Relaxed structures from a DFT study of the hcp Ru(0001) / 7 atomic planes of Ta-terminated rock-salt TaN(111) / 3 atomic planes of hcp Ru(0001) / fcc Cu(111) junction

They can include metastable forms and reference structures, such as a clean host or a free molecule. Learned potentials proposed many of the starting structures, and made any amorphous part.

The stack (Cu64N27Ru96Ta36), relaxed in r2SCAN under constraints:
223
Lattice="9.2423 0 0 -4.6212 8.0041 0 0 0 49" pbc="T T F"
Ru 3.081 0 6.5
Ru 7.702 0 6.5
Ru 0.77 1.334 6.5
Ru 5.391 1.334 6.5
Ru -1.54 2.668 6.5
Ru 3.081 2.668 6.5
Ru 0.77 4.002 6.5
Ru 5.391 4.002 6.5
Ru -1.54 5.336 6.5
Ru 3.081 5.336 6.5
Ru -3.851 6.67 6.5
Ru 0.77 6.67 6.5
Ru 0 0 8.647
Ru 4.621 0 8.647
Ru 2.311 1.334 8.647
Ru 6.932 1.334 8.647
Ru 0 2.668 8.647
Ru 4.621 2.668 8.647
Ru -2.311 4.002 8.647
Ru 2.311 4.002 8.647
Ru 0 5.336 8.647
Ru 4.621 5.336 8.647
Ru -2.311 6.67 8.647
Ru 2.311 6.67 8.647
Ru 3.077 0 10.796
Ru 7.699 0.006 10.783
Ru 0.772 1.329 10.782
Ru 5.381 1.33 10.784
Ru 3.077 2.674 10.783
Ru 7.698 2.668 10.796
Ru 0.76 3.998 10.784
Ru 5.393 3.997 10.782
Ru -1.544 5.342 10.784
Ru 3.077 5.336 10.796
Ru 0.772 6.666 10.782
Ru 5.381 6.666 10.784
Ru 9.236 0 12.933
Ru 2.328 1.35 12.913
Ru 6.898 1.346 12.911
Ru -0.005 2.638 12.916
Ru 4.615 2.668 12.933
Ru -2.293 4.018 12.913
Ru 2.276 4.014 12.912
Ru -0.007 5.336 12.933
Ru 4.616 5.306 12.915
Ru -2.345 6.682 12.912
Ru 2.328 6.686 12.913
Ru -0.005 7.974 12.916
Ru 7.712 0.105 15.095
Ru 0.846 1.262 15.091
Ru 5.271 1.294 15.108
Ru 7.696 2.666 15.099
Ru 3.091 2.773 15.095
Ru 5.467 3.93 15.091
Ru 0.65 3.962 15.107
Ru 3.075 5.334 15.099
Ru -1.53 5.441 15.095
Ru 0.846 6.599 15.091
Ru 5.271 6.63 15.107
Ru -1.546 8.002 15.099
Ta 3.066 1.717 17.327
Ta -0.041 1.819 17.328
Ta 6.218 1.775 17.323
Ta -1.555 4.386 17.328
Ta 1.597 4.442 17.323
Ta 4.58 4.487 17.328
Ta -3.024 7.111 17.323
Ta 3.066 7.054 17.327
Ta -0.041 7.155 17.328
N 0.02 0.01 18.455
N 4.642 2.678 18.455
N 0.022 5.346 18.455
N 1.534 2.634 18.689
N 6.155 5.302 18.688
N 1.534 7.97 18.689
N 3.038 0.001 18.778
N 7.659 2.669 18.778
N 3.038 5.336 18.778
Ta 7.823 0.806 19.898
Ta 4.614 1.02 19.885
Ta 3.203 3.473 19.898
Ta -0.007 3.688 19.884
Ta -1.42 6.142 19.897
Ta 4.614 6.356 19.884
Ta 1.395 0.809 20.012
Ta 6.017 3.476 20.012
Ta 1.397 6.145 20.011
N 6.212 1.582 21.214
N 3.042 1.735 21.21
N -0.146 1.931 21.213
N 1.592 4.249 21.211
N -1.581 4.405 21.21
N 4.477 4.598 21.213
N -3.029 6.917 21.214
N 3.041 7.071 21.209
N -0.145 7.264 21.211
Ta 0.044 0.028 22.404
Ta 4.665 2.696 22.406
Ta 0.046 5.363 22.405
Ta 2.881 0.017 22.538
Ta 1.462 2.469 22.526
Ta 7.499 2.688 22.537
Ta 6.083 5.138 22.53
Ta 2.877 5.353 22.535
Ta 1.462 7.802 22.527
N 4.554 0.872 23.64
N -0.072 3.54 23.641
N 4.545 6.211 23.641
N 7.638 0.821 23.733
N 3.018 3.489 23.735
N -1.601 6.156 23.733
N 1.422 0.817 23.964
N 6.044 3.483 23.968
N 1.425 6.155 23.968
Ta 3.046 1.697 25.084
Ta 6.042 1.669 25.095
Ta -0.114 1.777 25.085
Ta 1.419 4.339 25.093
Ta -1.579 4.371 25.089
Ta 4.505 4.45 25.081
Ta -3.203 7.006 25.088
Ta 3.044 7.041 25.098
Ta -0.117 7.113 25.087
Ru -0.078 0.736 27.343
Ru 4.537 0.837 27.339
Ru 2.123 2.204 27.33
Ru 6.919 2.233 27.341
Ru 4.55 3.414 27.343
Ru -0.093 3.503 27.338
Ru 2.291 4.911 27.337
Ru 4.527 6.17 27.345
Ru -2.319 7.568 27.332
Ru -2.492 4.871 27.352
Ru -0.069 6.087 27.357
Ru 2.124 7.542 27.351
Ru 1.45 0.835 29.469
Ru -0.829 2.149 29.515
Ru 3.731 2.158 29.491
Ru 1.446 3.533 29.496
Ru 6.07 3.501 29.491
Ru -0.888 4.828 29.511
Ru 3.772 4.818 29.514
Ru -3.179 6.202 29.515
Ru 1.448 6.183 29.533
Ru -0.84 7.508 29.516
Ru 6.08 0.858 29.561
Ru 3.728 7.487 29.558
Ru -0.056 0.794 31.583
Ru 4.54 0.884 31.577
Ru 2.206 2.176 31.564
Ru 6.893 2.198 31.583
Ru -0.107 3.505 31.569
Ru 4.536 3.505 31.576
Ru -2.418 4.843 31.583
Ru 2.179 4.837 31.579
Ru 4.521 6.125 31.582
Ru -0.128 6.191 31.581
Ru -2.385 7.504 31.576
Ru 2.207 7.514 31.676
Cu 1.824 0.774 33.782
Cu -0.813 1.42 33.847
Cu 3.607 2.541 33.778
Cu 1.189 3.197 33.782
Cu -1.403 3.792 33.809
Cu 5.426 4.491 33.812
Cu -2.004 6.23 33.807
Cu -0.265 7.94 33.849
Cu 5.951 1.886 33.854
Cu 3.075 5.142 33.856
Cu 0.593 5.56 33.861
Cu 4.707 7.074 33.861
Cu 3.29 1.138 35.83
Cu 0.77 1.76 35.831
Cu 2.57 3.628 35.835
Cu 5.759 0.502 35.867
Cu 7.487 2.384 35.883
Cu 5.027 3.016 35.858
Cu 0.076 4.193 35.858
Cu -2.406 4.843 35.877
Cu 4.38 5.506 35.885
Cu 1.89 6.085 35.871
Cu -0.605 6.638 35.884
Cu -3.085 7.318 35.857
Cu 3.61 7.943 35.873
Cu 0.445 0.329 37.899
Cu 7.182 0.944 37.909
Cu 4.697 1.565 37.9
Cu 2.214 2.175 37.88
Cu -0.279 2.782 37.902
Cu 6.467 3.413 37.914
Cu 3.987 4.032 37.902
Cu 1.501 4.631 37.9
Cu -0.983 5.24 37.915
Cu 5.781 5.879 37.916
Cu 3.284 6.493 37.911
Cu 0.798 7.096 37.909
Cu -1.685 7.718 37.901
Cu 4.352 0.132 39.939
Cu 1.863 0.747 39.939
Cu -0.625 1.363 39.939
Cu 6.129 1.979 39.939
Cu 3.641 2.594 39.939
Cu 1.153 3.21 39.939
Cu -1.336 3.826 39.939
Cu 5.418 4.441 39.939
Cu 2.93 5.057 39.939
Cu 0.442 5.673 39.939
Cu -2.047 6.289 39.939
Cu 4.707 6.904 39.939
Cu 2.219 7.52 39.939
Cu 5.774 0.542 41.983
Cu 3.285 1.158 41.983
Cu 0.797 1.773 41.983
Cu 7.551 2.389 41.983
Cu 5.063 3.005 41.983
Cu 2.574 3.621 41.983
Cu 0.086 4.236 41.983
Cu -2.402 4.852 41.983
Cu 4.352 5.468 41.983
Cu 1.863 6.083 41.983
Cu -0.625 6.699 41.983
Cu -3.113 7.315 41.983
Cu 3.641 7.93 41.983

The stack (Cu63N27Ru96Ta36), relaxed in r2SCAN under constraints:
222
Lattice="9.2423 0 0 -4.6212 8.0041 0 0 0 49" pbc="T T F"
Ru 3.081 0 6.5
Ru 7.702 0 6.5
Ru 0.77 1.334 6.5
Ru 5.391 1.334 6.5
Ru -1.54 2.668 6.5
Ru 3.081 2.668 6.5
Ru 0.77 4.002 6.5
Ru 5.391 4.002 6.5
Ru -1.54 5.336 6.5
Ru 3.081 5.336 6.5
Ru -3.851 6.67 6.5
Ru 0.77 6.67 6.5
Ru 0 0 8.647
Ru 4.621 0 8.647
Ru 2.311 1.334 8.647
Ru 6.932 1.334 8.647
Ru 0 2.668 8.647
Ru 4.621 2.668 8.647
Ru -2.311 4.002 8.647
Ru 2.311 4.002 8.647
Ru 0 5.336 8.647
Ru 4.621 5.336 8.647
Ru -2.311 6.67 8.647
Ru 2.311 6.67 8.647
Ru 0.774 1.337 10.785
Ru 5.383 1.337 10.784
Ru 3.078 2.667 10.798
Ru 7.7 2.661 10.783
Ru 0.761 4.005 10.784
Ru 5.395 4.005 10.785
Ru -1.543 5.335 10.798
Ru 3.079 5.329 10.783
Ru 0.774 6.673 10.785
Ru 5.383 6.673 10.784
Ru -1.542 7.997 10.783
Ru 3.078 8.003 10.798
Ru -0.001 0.029 12.913
Ru 2.33 1.316 12.917
Ru 6.902 1.319 12.914
Ru -0.004 2.666 12.934
Ru 4.62 2.697 12.913
Ru -2.291 3.984 12.917
Ru 2.281 3.988 12.914
Ru 4.617 5.335 12.934
Ru -0.001 5.365 12.913
Ru -2.34 6.656 12.914
Ru 2.33 6.652 12.917
Ru -0.004 8.003 12.934
Ru 0.857 1.41 15.107
Ru 5.285 1.372 15.101
Ru 7.72 2.56 15.092
Ru 3.081 2.663 15.101
Ru 0.664 4.04 15.101
Ru 5.478 4.078 15.107
Ru 3.099 5.228 15.092
Ru -1.541 5.331 15.101
Ru 0.857 6.746 15.107
Ru 5.285 6.708 15.101
Ru -1.522 7.896 15.092
Ru 3.08 7.999 15.101
Ta -0.028 0.833 17.329
Ta 3.065 0.938 17.331
Ta 6.221 0.865 17.327
Ta 1.6 3.533 17.326
Ta 4.593 3.5 17.328
Ta -1.556 3.606 17.331
Ta -3.021 6.201 17.327
Ta -0.028 6.168 17.329
Ta 3.065 6.274 17.331
N -0.018 2.646 18.458
N 4.603 5.314 18.458
N -0.018 7.982 18.458
N 6.195 2.647 18.689
N 1.574 5.315 18.69
N -3.048 7.983 18.69
N 7.717 0.022 18.783
N 3.095 2.69 18.783
N -1.525 5.359 18.783
Ta 4.636 1.623 19.9
Ta 1.423 1.833 19.891
Ta 0.015 4.291 19.899
Ta 6.046 4.5 19.889
Ta 4.636 6.958 19.9
Ta 1.424 7.169 19.89
Ta 7.847 1.846 20.014
Ta 3.224 4.514 20.013
Ta -1.396 7.183 20.014
N 0.142 0.724 21.215
N 6.208 0.907 21.213
N 3.028 1.074 21.219
N 4.764 3.393 21.214
N 1.586 3.575 21.212
N -1.592 3.741 21.219
N 0.142 6.061 21.214
N -3.033 6.241 21.212
N 3.028 6.41 21.219
Ta -0.046 2.625 22.407
Ta 4.574 5.295 22.407
Ta -0.047 7.962 22.407
Ta 7.776 0.184 22.525
Ta 3.156 2.853 22.524
Ta 1.742 5.307 22.548
Ta -1.465 5.52 22.525
Ta -2.878 7.973 22.548
Ta 6.362 2.639 22.551
N 4.69 1.777 23.642
N 0.071 4.445 23.642
N 4.691 7.115 23.641
N 1.604 1.829 23.739
N 6.225 4.499 23.739
N 1.603 7.165 23.74
N 7.824 1.83 23.971
N 3.202 4.496 23.97
N -1.418 7.166 23.971
Ta 0.119 0.866 25.09
Ta 6.201 0.946 25.09
Ta 3.203 0.977 25.097
Ta 4.742 3.534 25.091
Ta -1.418 3.644 25.095
Ta 1.58 3.613 25.095
Ta 0.119 6.202 25.091
Ta -3.04 6.282 25.093
Ta 3.205 6.309 25.094
Ru 2.327 0.407 27.338
Ru 7.118 0.442 27.341
Ru 4.713 1.811 27.342
Ru 2.498 3.105 27.343
Ru 6.942 3.076 27.336
Ru 0.094 4.477 27.341
Ru 2.325 5.742 27.336
Ru -2.122 5.779 27.347
Ru 4.716 7.147 27.339
Ru 0.074 1.9 27.356
Ru 4.697 4.567 27.358
Ru 0.076 7.235 27.358
Ru 0.841 0.491 29.521
Ru 5.509 0.49 29.522
Ru 3.176 1.778 29.538
Ru 7.792 1.813 29.499
Ru 0.885 3.157 29.535
Ru 5.464 3.16 29.535
Ru -1.446 4.444 29.526
Ru 3.174 4.474 29.498
Ru 0.837 5.817 29.524
Ru 5.517 5.827 29.523
Ru -1.444 7.142 29.511
Ru 3.175 7.112 29.508
Ru 2.397 0.462 31.599
Ru 7.036 0.462 31.58
Ru 0.067 1.815 31.595
Ru 4.718 1.813 31.593
Ru 2.41 3.137 31.599
Ru 7.013 3.151 31.602
Ru 0.078 4.468 31.597
Ru 4.717 4.506 31.595
Ru -2.188 5.796 31.602
Ru 2.404 5.803 31.58
Ru 0.104 7.14 31.594
Ru 4.709 7.149 31.573
Cu 0.861 0.471 33.736
Cu 5.499 0.468 33.735
Cu 3.178 1.805 33.743
Cu 7.633 1.8 33.739
Cu 0.788 2.998 33.738
Cu 5.405 3.286 33.739
Cu 3.166 4.474 33.742
Cu 0.953 5.672 33.733
Cu 5.563 5.957 33.731
Cu -1.282 7.147 33.742
Cu 3.176 7.139 33.739
Cu -1.425 4.47 35.495
Cu 6.792 0.169 35.807
Cu 4.206 0.767 35.791
Cu 1.784 1.436 35.795
Cu -0.582 2.052 35.836
Cu 6.143 2.524 35.832
Cu 3.583 3.201 35.792
Cu 1.097 4.002 35.832
Cu 5.296 4.948 35.838
Cu 2.809 5.745 35.808
Cu 0.24 6.414 35.841
Cu -2.287 6.887 35.84
Cu 4.591 7.504 35.802
Cu 2.83 0.356 37.843
Cu 4.622 2.211 37.843
Cu 2.121 2.836 37.841
Cu -0.361 3.476 37.823
Cu 6.418 4.042 37.824
Cu -1.104 5.89 37.826
Cu 0.369 0.963 37.852
Cu 7.143 1.589 37.867
Cu 3.874 4.663 37.852
Cu 1.399 5.331 37.868
Cu -3.594 6.49 37.869
Cu 3.191 7.139 37.861
Cu 0.705 7.783 37.852
Cu 8.164 0.563 39.883
Cu 5.676 1.179 39.883
Cu 3.187 1.794 39.883
Cu 0.699 2.41 39.883
Cu 7.453 3.026 39.883
Cu 4.965 3.641 39.883
Cu 2.476 4.257 39.883
Cu -0.012 4.873 39.883
Cu -2.5 5.489 39.883
Cu 4.254 6.104 39.883
Cu 1.765 6.72 39.883
Cu -0.723 7.336 39.883
Cu -3.211 7.951 39.883
Cu 6.742 0.152 41.927
Cu 4.254 0.768 41.927
Cu 1.765 1.384 41.927
Cu -0.723 2 41.927
Cu 6.031 2.615 41.927
Cu 3.543 3.231 41.927
Cu 1.054 3.847 41.927
Cu -1.434 4.462 41.927
Cu 5.32 5.078 41.927
Cu 2.832 5.694 41.927
Cu 0.344 6.309 41.927
Cu -2.145 6.925 41.927
Cu 4.609 7.541 41.927

One of the parted halves (Ru60), relaxed in r2SCAN with the first 24 atoms held:
60
Lattice="9.2423 0 0 -4.6212 8.0041 0 0 0 49" pbc="T T F"
Ru 3.081 0 6.5
Ru 7.702 0 6.5
Ru 0.77 1.334 6.5
Ru 5.391 1.334 6.5
Ru -1.54 2.668 6.5
Ru 3.081 2.668 6.5
Ru 0.77 4.002 6.5
Ru 5.391 4.002 6.5
Ru -1.54 5.336 6.5
Ru 3.081 5.336 6.5
Ru -3.851 6.67 6.5
Ru 0.77 6.67 6.5
Ru 0 0 8.647
Ru 4.621 0 8.647
Ru 2.311 1.334 8.647
Ru 6.932 1.334 8.647
Ru 0 2.668 8.647
Ru 4.621 2.668 8.647
Ru -2.311 4.002 8.647
Ru 2.311 4.002 8.647
Ru 0 5.336 8.647
Ru 4.621 5.336 8.647
Ru -2.311 6.67 8.647
Ru 2.311 6.67 8.647
Ru 3.075 0 10.792
Ru 7.696 0 10.792
Ru 0.764 1.334 10.792
Ru 5.385 1.334 10.792
Ru 3.075 2.668 10.792
Ru 7.696 2.668 10.792
Ru 0.764 4.002 10.792
Ru 5.385 4.002 10.792
Ru -1.546 5.336 10.792
Ru 3.074 5.336 10.792
Ru 0.764 6.67 10.792
Ru 5.385 6.67 10.792
Ru 4.62 0 12.954
Ru 9.241 0 12.954
Ru 2.309 1.334 12.953
Ru 6.93 1.334 12.954
Ru -0.002 2.668 12.954
Ru 4.62 2.668 12.954
Ru 2.309 4.002 12.954
Ru 6.93 4.002 12.953
Ru -0.001 5.336 12.954
Ru 4.62 5.336 12.954
Ru -2.312 6.67 12.954
Ru 2.309 6.67 12.953
Ru 3.078 -0.001 15.026
Ru 7.699 0.001 15.026
Ru 0.766 1.334 15.026
Ru 5.388 1.334 15.025
Ru 3.078 2.669 15.025
Ru 7.699 2.667 15.025
Ru 0.767 4.002 15.026
Ru 5.387 4.002 15.026
Ru -1.543 5.337 15.025
Ru 3.078 5.335 15.025
Ru 0.766 6.67 15.025
Ru 5.388 6.67 15.025

One of the parted halves (Cu65N27Ru36Ta36), relaxed in r2SCAN with the first 26 atoms held:
164
Lattice="9.2423 0 0 -4.6212 8.0041 0 0 0 49" pbc="T T F"
Cu 5.851 0.432 40.009
Cu 3.362 1.048 40.009
Cu 0.874 1.664 40.009
Cu 7.628 2.279 40.009
Cu 5.14 2.895 40.009
Cu 2.651 3.511 40.009
Cu 0.163 4.127 40.009
Cu -2.325 4.742 40.009
Cu 4.429 5.358 40.009
Cu 1.941 5.974 40.009
Cu -0.548 6.589 40.009
Cu -3.036 7.205 40.009
Cu 3.718 7.821 40.009
Cu 4.429 0.022 42.053
Cu 1.941 0.638 42.053
Cu -0.548 1.253 42.053
Cu 6.206 1.869 42.053
Cu 3.718 2.485 42.053
Cu 1.23 3.1 42.053
Cu -1.259 3.716 42.053
Cu 5.495 4.332 42.053
Cu 3.007 4.947 42.053
Cu 0.519 5.563 42.053
Cu -1.97 6.179 42.053
Cu 4.784 6.795 42.053
Cu 2.296 7.41 42.053
Ta 3.16 1.666 17.388
Ta 6.24 1.693 17.391
Ta -1.461 4.334 17.388
Ta 1.619 4.36 17.391
Ta -3.002 7.029 17.391
Ta 3.161 7.002 17.388
Ta 0.038 1.695 17.541
Ta 4.659 4.363 17.541
Ta 0.037 7.031 17.541
N 1.663 2.573 18.631
N -2.957 5.242 18.631
N 1.663 7.909 18.631
N 4.704 2.499 18.669
N 0.082 5.167 18.67
N 4.704 7.835 18.67
N 2.914 0.036 18.753
N 7.536 2.704 18.752
N 2.913 5.372 18.752
Ta 7.765 0.845 19.828
Ta 3.144 3.513 19.829
Ta -1.477 6.18 19.83
Ta 4.645 0.722 19.851
Ta 0.024 3.39 19.852
Ta 4.644 6.058 19.85
Ta 1.402 0.913 20.079
Ta 6.023 3.58 20.079
Ta 1.401 6.249 20.079
N 3.142 1.743 21.155
N 6.161 1.658 21.156
N 1.541 4.328 21.158
N -1.479 4.411 21.155
N -3.082 6.994 21.157
N 3.142 7.078 21.154
N -0.277 1.839 21.311
N 4.345 4.507 21.312
N -0.276 7.176 21.312
Ta 1.447 2.513 22.437
Ta 6.069 5.181 22.438
Ta 1.448 7.848 22.437
Ta 0.028 0.048 22.454
Ta 4.65 2.714 22.455
Ta 0.029 5.384 22.453
Ta 2.853 0.071 22.598
Ta 7.473 2.738 22.598
Ta 2.856 5.407 22.601
N -1.653 6.194 23.649
N 4.523 0.89 23.748
N 7.589 0.86 23.65
N 2.969 3.526 23.651
N -0.099 3.559 23.746
N 4.524 6.228 23.748
N 1.376 0.918 23.975
N 5.996 3.588 23.976
N 1.373 6.253 23.975
Ta -0.202 1.782 25.089
Ta 2.958 1.842 25.108
Ta 6.061 1.752 25.094
Ta 1.44 4.418 25.096
Ta -1.663 4.51 25.104
Ta 4.415 4.451 25.091
Ta -3.181 7.086 25.094
Ta -0.207 7.116 25.087
Ta 2.956 7.178 25.101
Ru 2.91 0.78 27.338
Ru 7.552 0.891 27.344
Ru -1.706 3.453 27.348
Ru 2.934 3.556 27.344
Ru 2.918 6.116 27.337
Ru 0.717 2.254 27.356
Ru 5.169 2.271 27.352
Ru 0.549 4.943 27.353
Ru 5.339 4.914 27.361
Ru -1.69 6.223 27.36
Ru -4.072 7.613 27.351
Ru 0.716 7.586 27.351
Ru 1.381 0.888 29.507
Ru 6.013 0.902 29.512
Ru -0.898 2.205 29.523
Ru 3.677 2.196 29.54
Ru 6.014 3.542 29.511
Ru 1.397 3.584 29.535
Ru -0.941 4.874 29.536
Ru 3.733 4.875 29.529
Ru -3.236 6.247 29.528
Ru 1.398 6.224 29.495
Ru -0.9 7.54 29.533
Ru 3.673 7.542 29.512
Ru 2.89 0.852 31.581
Ru 7.534 0.887 31.586
Ru 5.223 2.183 31.59
Ru 0.608 2.271 31.589
Ru -1.692 3.552 31.602
Ru 2.96 3.552 31.571
Ru 0.626 4.915 31.595
Ru 5.286 4.871 31.605
Ru -1.706 6.21 31.6
Ru 2.97 6.211 31.59
Ru 0.62 7.525 31.596
Ru -4.02 7.581 31.598
Cu 5.917 0.521 33.826
Cu 7.641 2.259 33.844
Cu -2.331 4.783 33.836
Cu 1.851 5.953 33.844
Cu -0.485 6.598 33.848
Cu 3.738 7.803 33.805
Cu 0.972 1.526 33.922
Cu 5.113 3.075 33.908
Cu 0.112 3.994 33.874
Cu 4.324 5.434 33.87
Cu -2.907 7.195 33.856
Cu 3.524 1.128 33.954
Cu 2.565 3.504 33.999
Cu 4.482 0.005 35.932
Cu -0.556 1.248 35.905
Cu 6.194 1.893 35.906
Cu -1.29 3.711 35.92
Cu 5.493 4.397 35.939
Cu 3.001 4.975 35.947
Cu 0.519 5.527 35.915
Cu -1.933 6.18 35.922
Cu 4.815 6.833 35.899
Cu 2.312 7.411 35.879
Cu 2 0.627 35.957
Cu 3.734 2.518 35.983
Cu 1.199 3.068 35.974
Cu 0.525 0.245 37.966
Cu 7.269 0.848 37.955
Cu 4.793 1.458 37.977
Cu 2.302 2.08 37.991
Cu -0.21 2.691 37.978
Cu 6.552 3.315 37.969
Cu 4.08 3.944 37.987
Cu 1.59 4.538 37.979
Cu -0.898 5.15 37.972
Cu 5.863 5.794 37.972
Cu 3.377 6.406 37.962
Cu 0.894 6.99 37.963
Cu -1.591 7.614 37.98

One of the parted halves (N27Ru60Ta36), relaxed in r2SCAN with the first 24 atoms held:
123
Lattice="9.2423 0 0 -4.6212 8.0041 0 0 0 49" pbc="T T F"
Ru 3.081 0 6.5
Ru 7.702 0 6.5
Ru 0.77 1.334 6.5
Ru 5.391 1.334 6.5
Ru -1.54 2.668 6.5
Ru 3.081 2.668 6.5
Ru 0.77 4.002 6.5
Ru 5.391 4.002 6.5
Ru -1.54 5.336 6.5
Ru 3.081 5.336 6.5
Ru -3.851 6.67 6.5
Ru 0.77 6.67 6.5
Ru 0 0 8.647
Ru 4.621 0 8.647
Ru 2.311 1.334 8.647
Ru 6.932 1.334 8.647
Ru 0 2.668 8.647
Ru 4.621 2.668 8.647
Ru -2.311 4.002 8.647
Ru 2.311 4.002 8.647
Ru 0 5.336 8.647
Ru 4.621 5.336 8.647
Ru -2.311 6.67 8.647
Ru 2.311 6.67 8.647
Ru 3.077 0.001 10.796
Ru 7.7 0.007 10.784
Ru 0.773 1.331 10.782
Ru 5.382 1.331 10.786
Ru 3.078 2.675 10.784
Ru 7.699 2.669 10.796
Ru 0.761 3.999 10.786
Ru 5.394 3.999 10.782
Ru -1.543 5.343 10.784
Ru 3.077 5.337 10.796
Ru 0.773 6.667 10.782
Ru 5.382 6.667 10.786
Ru 9.237 0.002 12.933
Ru 6.9 1.348 12.911
Ru 2.328 1.351 12.914
Ru 0 2.639 12.915
Ru 4.616 2.67 12.933
Ru -2.293 4.019 12.914
Ru 2.278 4.016 12.911
Ru -0.005 5.338 12.933
Ru 4.621 5.307 12.914
Ru -2.343 6.684 12.911
Ru 2.329 6.687 12.914
Ru 0 7.975 12.914
Ru 3.08 0.002 15.097
Ru 7.713 0.106 15.098
Ru 0.854 1.263 15.093
Ru 5.274 1.293 15.109
Ru -1.542 2.67 15.097
Ru 3.092 2.774 15.098
Ru 5.475 3.932 15.093
Ru 0.652 3.962 15.108
Ru 3.08 5.338 15.097
Ru -1.529 5.442 15.098
Ru 0.854 6.6 15.093
Ru 5.274 6.629 15.108
Ta 3.075 1.721 17.327
Ta -0.031 1.822 17.333
Ta 6.225 1.785 17.32
Ta -1.546 4.389 17.328
Ta 1.604 4.453 17.319
Ta 4.591 4.49 17.332
Ta -3.017 7.121 17.319
Ta 3.075 7.057 17.327
Ta -0.031 7.157 17.333
N 0.011 0.023 18.454
N 4.633 2.692 18.453
N 0.012 5.359 18.454
N 1.559 2.624 18.683
N 6.18 5.292 18.684
N 1.559 7.96 18.685
N 7.696 2.625 18.777
N 3.074 5.294 18.776
N -1.546 7.961 18.776
Ta 4.642 0.998 19.839
Ta 0.021 3.666 19.84
Ta 4.642 6.333 19.839
Ta 1.43 0.758 19.986
Ta 7.828 0.761 19.972
Ta 3.204 3.429 19.968
Ta 6.051 3.426 19.989
Ta -1.415 6.096 19.969
Ta 1.43 6.094 19.988
N -0.009 1.915 21.117
N 4.605 4.583 21.117
N -0.014 7.251 21.117
N 3.045 1.593 21.275
N 6.235 1.577 21.281
N 1.614 4.246 21.281
N -1.576 4.26 21.275
N -3.009 6.915 21.28
N 3.045 6.926 21.275
Ta 0.021 0 22.353
Ta 4.645 2.667 22.352
Ta 0.021 5.336 22.352
Ta 1.48 2.433 22.583
Ta 7.77 2.456 22.6
Ta 3.144 5.128 22.603
Ta 6.096 5.098 22.581
Ta -1.476 7.794 22.601
Ta 1.477 7.766 22.58
N 4.64 0.92 23.677
N 0.019 3.589 23.678
N 4.64 6.258 23.677
N 1.592 0.606 23.798
N 7.664 0.603 23.76
N 3.046 3.272 23.761
N 6.218 3.274 23.796
N -1.578 5.939 23.758
N 1.592 5.942 23.8
Ta 0.016 1.576 24.889
Ta 4.637 4.242 24.888
Ta 0.015 6.911 24.889
Ta 3.114 1.538 25.039
Ta 6.171 1.526 25.041
Ta -1.506 4.208 25.039
Ta 1.551 4.193 25.042
Ta -3.068 6.86 25.041
Ta 3.115 6.875 25.039

One of the parted halves (Cu65Ru36), relaxed in r2SCAN with the first 26 atoms held:
101
Lattice="9.2423 0 0 -4.6212 8.0041 0 0 0 49" pbc="T T F"
Cu 5.851 0.432 40.009
Cu 3.362 1.048 40.009
Cu 0.874 1.664 40.009
Cu 7.628 2.279 40.009
Cu 5.14 2.895 40.009
Cu 2.651 3.511 40.009
Cu 0.163 4.127 40.009
Cu -2.325 4.742 40.009
Cu 4.429 5.358 40.009
Cu 1.941 5.974 40.009
Cu -0.548 6.589 40.009
Cu -3.036 7.205 40.009
Cu 3.718 7.821 40.009
Cu 4.429 0.022 42.053
Cu 1.941 0.638 42.053
Cu -0.548 1.253 42.053
Cu 6.206 1.869 42.053
Cu 3.718 2.485 42.053
Cu 1.23 3.1 42.053
Cu -1.259 3.716 42.053
Cu 5.495 4.332 42.053
Cu 3.007 4.947 42.053
Cu 0.519 5.563 42.053
Cu -1.97 6.179 42.053
Cu 4.784 6.795 42.053
Cu 2.296 7.41 42.053
Ru 2.766 0.785 27.45
Ru 7.395 0.783 27.435
Ru 0.463 2.121 27.446
Ru 5.08 2.116 27.444
Ru 2.772 3.449 27.447
Ru -1.849 3.45 27.449
Ru 0.467 4.786 27.45
Ru 2.774 6.116 27.443
Ru -4.16 7.455 27.448
Ru 0.461 7.453 27.444
Ru 5.082 4.781 27.452
Ru -1.849 6.119 27.455
Ru 1.218 0.789 29.517
Ru 5.854 0.776 29.494
Ru -1.086 2.119 29.502
Ru 3.539 2.105 29.523
Ru 5.853 3.439 29.515
Ru 1.233 3.459 29.527
Ru -1.075 4.788 29.521
Ru 3.552 4.782 29.523
Ru -3.389 6.117 29.52
Ru 1.244 6.125 29.508
Ru -1.082 7.451 29.518
Ru 3.542 7.457 29.498
Ru 2.733 0.76 31.601
Ru 7.385 0.79 31.597
Ru 5.068 2.068 31.602
Ru 0.428 2.162 31.595
Ru 2.787 3.442 31.578
Ru -1.853 3.47 31.609
Ru 0.479 4.82 31.603
Ru 5.112 4.76 31.611
Ru -1.854 6.119 31.617
Ru 2.825 6.123 31.599
Ru 0.46 7.435 31.604
Ru -4.16 7.458 31.608
Cu 5.89 0.476 33.818
Cu 7.64 2.226 33.84
Cu -2.348 4.769 33.845
Cu 3.723 7.821 33.824
Cu 3.53 1.143 33.924
Cu 1.013 1.558 33.925
Cu 5.134 3.07 33.89
Cu 0.111 3.96 33.912
Cu 4.318 5.465 33.889
Cu 1.805 5.943 33.875
Cu -0.543 6.557 33.853
Cu -2.934 7.21 33.853
Cu 2.607 3.548 34.028
Cu -0.543 1.255 35.903
Cu 6.192 1.88 35.892
Cu -1.302 3.7 35.923
Cu 5.481 4.388 35.934
Cu 0.498 5.525 35.929
Cu -1.955 6.174 35.923
Cu 4.809 6.84 35.91
Cu 2.305 7.416 35.885
Cu -0.152 8.002 35.914
Cu 2.005 0.627 35.951
Cu 3.743 2.511 35.978
Cu 1.212 3.072 35.986
Cu 2.995 4.991 35.969
Cu 0.53 0.246 37.967
Cu 7.272 0.85 37.952
Cu 4.794 1.452 37.972
Cu 2.306 2.077 37.991
Cu -0.208 2.692 37.98
Cu 6.547 3.31 37.967
Cu 4.077 3.941 37.988
Cu 1.586 4.541 37.986
Cu -0.906 5.148 37.974
Cu 5.857 5.789 37.973
Cu 3.376 6.411 37.971
Cu 0.89 6.992 37.962
Cu -1.593 7.611 37.977
